Relaxed surfaces of NbMo (Pm-3m)

Miller indices refer to the conventional cell with roughly a = 3.2 Å. A slab's termination, or an adsorbate's site, needn't be the most stable one. Unless it was free, the lattice is the bulk crystal's, which may come from another functional.

A (100) slab (6 Mo and 6 Nb atoms), relaxed in RPBE:
12
Lattice="3.2443 0 0 0 6.4887 0 0 0 24.513" pbc="T T F"
Nb 0 0 7.681
Mo 1.622 1.564 9.037
Mo 1.622 4.925 9.037
Nb 0 3.244 10.565
Nb 0 0 10.715
Mo 1.622 1.622 12.257
Mo 1.622 4.867 12.257
Nb 0 3.244 13.798
Nb 0 0 13.948
Mo 1.622 1.681 15.476
Mo 1.622 4.808 15.476
Nb 0 3.244 16.832

A (100) slab with CO added as an adsorbate (1 C, 12 Mo, 12 Nb and 1 O atoms), relaxed in RPBE with the first 14 atoms held:
26
Lattice="6.4887 0 0 0 6.4887 0 0 0 24.513" pbc="T T F"
Nb 0 0 6.431
Nb 3.244 0 6.431
Mo 1.622 1.564 7.787
Mo 4.867 1.564 7.787
Mo 1.622 4.925 7.787
Mo 4.867 4.925 7.787
Nb 0 3.244 9.315
Nb 3.244 3.244 9.315
Nb 0 0 9.465
Nb 3.244 0 9.465
Mo 1.622 1.622 11.007
Mo 4.867 1.622 11.007
Mo 1.622 4.867 11.007
Mo 4.867 4.867 11.007
Nb 6.478 0 12.587
Nb 0.003 3.244 12.577
Nb 3.243 3.244 12.554
Nb 3.231 0 12.687
Mo 1.571 1.612 14.312
Mo 4.899 1.614 14.28
Mo 1.571 4.876 14.312
Mo 4.899 4.875 14.28
C 6.272 0 14.939
Nb 3.23 3.244 15.633
Nb 6.428 3.244 15.649
O 0.921 0 15.712

A (100) slab with CO added as an adsorbate (1 C, 12 Mo, 12 Nb and 1 O atoms), relaxed in RPBE with the first 14 atoms held:
26
Lattice="6.4887 0 0 0 6.4887 0 0 0 24.513" pbc="T T F"
Nb 0 0 6.431
Nb 3.244 0 6.431
Mo 1.622 1.564 7.787
Mo 4.867 1.564 7.787
Mo 1.622 4.925 7.787
Mo 4.867 4.925 7.787
Nb 0 3.244 9.315
Nb 3.244 3.244 9.315
Nb 0 0 9.465
Nb 3.244 0 9.465
Mo 1.622 1.622 11.007
Mo 4.867 1.622 11.007
Mo 1.622 4.867 11.007
Mo 4.867 4.867 11.007
Nb 0 3.245 12.588
Nb 3.244 3.262 12.56
Nb 0 6.474 12.607
Nb 3.244 6.488 12.693
Mo 1.621 4.873 14.242
Mo 4.868 4.873 14.242
Mo 1.581 1.615 14.298
Mo 4.907 1.615 14.298
C 0 0.012 14.904
Nb 3.244 3.096 15.641
Nb 0 3.219 15.669
O 0 5.456 15.861

A (100) slab with CO added as an adsorbate (1 C, 12 Mo, 12 Nb and 1 O atoms), relaxed in RPBE with the first 14 atoms held:
26
Lattice="6.4887 0 0 0 6.4887 0 0 0 24.513" pbc="T T F"
Nb 0 0 6.431
Nb 3.244 0 6.431
Mo 1.622 1.564 7.787
Mo 4.867 1.564 7.787
Mo 1.622 4.925 7.787
Mo 4.867 4.925 7.787
Nb 0 3.244 9.315
Nb 3.244 3.244 9.315
Nb 0 0 9.465
Nb 3.244 0 9.465
Mo 1.622 1.622 11.007
Mo 4.867 1.622 11.007
Mo 1.622 4.867 11.007
Mo 4.867 4.867 11.007
Nb 3.248 3.248 12.549
Nb 6.485 3.247 12.549
Nb 0.001 0.006 12.7
Nb 3.243 0.006 12.701
Mo 4.866 1.742 14.202
Mo 1.622 4.831 14.234
Mo 4.866 4.886 14.202
Mo 1.622 1.668 14.344
Nb 3.287 3.33 15.615
Nb 6.445 3.331 15.615
C 1.618 1.407 16.327
O 1.614 1.269 17.517
